Relaxed structures: Fm-3m NaCl(100) on I41/a BaMoO4(001)

2 cells of NaCl(100) on 1 of BaMoO4(001), with [010] along [100]; the film is strained by +0.7% and +0.7% in the plane and +0.0% along its normal. The learned potential PET-MAD placed the film on the substrate, for up to three pairs of terminations. DFT then relaxed up to 6 Å on each side of the interface, with the rest of the substrate held and the rest of the film rigid, and the same atoms of each slab alone.

The interface (6 Ba, 14 Cl, 6 Mo, 14 Na and 24 O atoms), relaxed in r2SCAN+rVV10:
64
Lattice="5.5882 0 0 0 5.5882 0 0 0 50.4" pbc="T T F"
O 4.354 2.029 6.958
O 1.219 3.564 6.957
Mo 5.584 2.792 7.949
Ba 2.793 5.587 7.894
O 0.779 1.482 8.887
O 4.805 4.098 8.896
O 3.495 1.492 10.059
O 2.093 4.094 10.059
Ba 5.588 0.001 11.039
Mo 2.795 2.794 11.042
O 1.496 2.102 12.032
O 4.093 3.486 12.032
O 4.093 0.692 13.203
O 1.496 4.896 13.203
Mo 2.794 0 14.196
Ba 0 2.794 14.196
O 2.102 1.299 15.188
O 3.486 4.29 15.188
O 4.896 1.299 16.36
O 0.692 4.29 16.36
Mo 0 0 17.352
Ba 2.794 2.794 17.352
O 1.299 0.692 18.345
O 4.29 4.896 18.345
O 4.29 2.102 19.516
O 1.299 3.486 19.516
Mo 0 2.795 20.511
Ba 2.793 5.588 20.488
O 0.717 1.502 21.495
O 4.879 4.093 21.493
O 3.614 1.533 22.58
O 1.987 4.067 22.601
Mo 2.803 2.793 23.54
Ba 0.001 0.003 23.683
O 1.618 1.957 24.539
O 4.002 3.61 24.539
Cl 4.288 1.21 26.698
Cl 1.341 4.349 26.698
Na 1.495 1.543 26.798
Na 4.136 4.015 26.799
Na 4.237 1.33 29.504
Cl 1.44 1.423 29.534
Cl 4.194 4.129 29.534
Na 1.397 4.222 29.503
Na 1.419 1.377 32.3
Cl 4.213 1.377 32.3
Cl 1.419 4.171 32.3
Na 4.213 4.171 32.3
Cl 1.419 1.377 35.075
Na 4.213 1.377 35.075
Na 1.419 4.171 35.075
Cl 4.213 4.171 35.075
Na 1.419 1.377 37.85
Cl 4.213 1.377 37.85
Cl 1.419 4.171 37.85
Na 4.213 4.171 37.85
Cl 1.422 1.378 40.612
Na 4.226 1.384 40.643
Na 1.432 4.178 40.643
Cl 4.216 4.172 40.612
Na 1.424 1.38 43.346
Na 4.219 4.174 43.346
Cl 4.218 1.377 43.45
Cl 1.424 4.172 43.45

The strained slab of Fm-3m NaCl(100) alone (14 Cl and 14 Na atoms), relaxed in r2SCAN+rVV10:
28
Lattice="5.5882 0 0 0 5.5882 0 0 0 30.24" pbc="T T F"
Cl 4.223 1.381 6.747
Cl 1.431 4.171 6.749
Na 1.435 1.384 6.845
Na 4.229 4.171 6.856
Na 4.216 1.376 9.545
Na 1.423 4.165 9.546
Cl 1.424 1.373 9.58
Cl 4.219 4.171 9.582
Na 1.418 1.374 12.344
Cl 4.212 1.374 12.344
Cl 1.418 4.168 12.344
Na 4.212 4.168 12.344
Cl 1.418 1.374 15.119
Na 4.212 1.374 15.119
Na 1.418 4.168 15.119
Cl 4.212 4.168 15.119
Na 1.418 1.374 17.893
Cl 4.212 1.374 17.893
Cl 1.418 4.168 17.893
Na 4.212 4.168 17.893
Cl 1.421 1.374 20.656
Na 4.225 1.381 20.686
Na 1.431 4.175 20.686
Cl 4.216 4.168 20.656
Na 1.424 1.376 23.389
Na 4.218 4.17 23.389
Cl 4.217 1.374 23.493
Cl 1.423 4.168 23.493
